Relaxed structures from a DFT study of the reaction H2O* + Br* → HBr* + OH* on Mo(110) precovered with 6.2 Br per nm²

They can include metastable forms and reference structures, such as a clean host or a free molecule. Learned potentials proposed many of the starting structures, and made any amorphous part.

A slab (Br7Mo64), relaxed in rev-vdW-DF2 with the first 32 atoms held:
71
Lattice="10.9074 0 0 -3.6358 10.2836 0 0 0 25" pbc="T T F"
Mo 0 0 6
Mo 2.727 0 6
Mo 5.454 0 6
Mo 8.181 0 6
Mo -0.909 2.571 6
Mo 1.818 2.571 6
Mo 4.545 2.571 6
Mo 7.272 2.571 6
Mo -1.818 5.142 6
Mo 0.909 5.142 6
Mo 3.636 5.142 6
Mo 6.363 5.142 6
Mo -2.727 7.713 6
Mo 0 7.713 6
Mo 2.727 7.713 6
Mo 5.454 7.713 6
Mo 0.909 1.285 8.226
Mo 3.636 1.285 8.226
Mo 6.363 1.285 8.226
Mo 9.089 1.285 8.226
Mo 0 3.856 8.226
Mo 2.727 3.856 8.226
Mo 5.454 3.856 8.226
Mo 8.181 3.856 8.226
Mo -0.909 6.427 8.226
Mo 1.818 6.427 8.226
Mo 4.545 6.427 8.226
Mo 7.272 6.427 8.226
Mo -1.818 8.998 8.226
Mo 0.909 8.998 8.226
Mo 3.636 8.998 8.226
Mo 6.363 8.998 8.226
Mo 4.541 2.581 10.45
Mo 6.377 5.132 10.408
Mo -0.001 0.002 10.482
Mo 5.456 0.002 10.475
Mo 8.164 0.01 10.452
Mo -0.895 2.561 10.471
Mo 1.815 2.571 10.482
Mo 7.287 2.572 10.471
Mo 3.627 5.149 10.48
Mo 9.093 5.127 10.471
Mo 0.894 5.154 10.452
Mo -0.002 7.71 10.475
Mo 2.739 7.704 10.454
Mo 5.444 7.719 10.48
Mo 8.169 7.713 10.45
Mo -0.894 10.273 10.451
Mo 4.635 6.364 12.54
Mo 0.951 8.969 12.546
Mo 0.967 1.244 12.571
Mo 6.339 1.321 12.562
Mo 2.662 3.885 12.57
Mo 8.108 3.908 12.562
Mo -0.95 6.438 12.563
Mo 6.314 9.05 12.57
Mo 3.641 1.296 12.738
Mo 9.094 1.28 12.742
Mo 5.462 3.819 12.659
Mo 0.006 3.854 12.742
Mo 1.814 6.421 12.738
Mo 7.31 6.433 12.659
Mo -1.826 8.99 12.738
Mo 3.641 9.004 12.738
Br 7.398 0.544 14.803
Br -0.146 2.031 14.783
Br 3.934 3.181 14.773
Br 0.136 5.698 14.803
Br 3.512 7.157 14.752
Br 7.402 8.085 14.773
Br -0.169 9.76 14.769
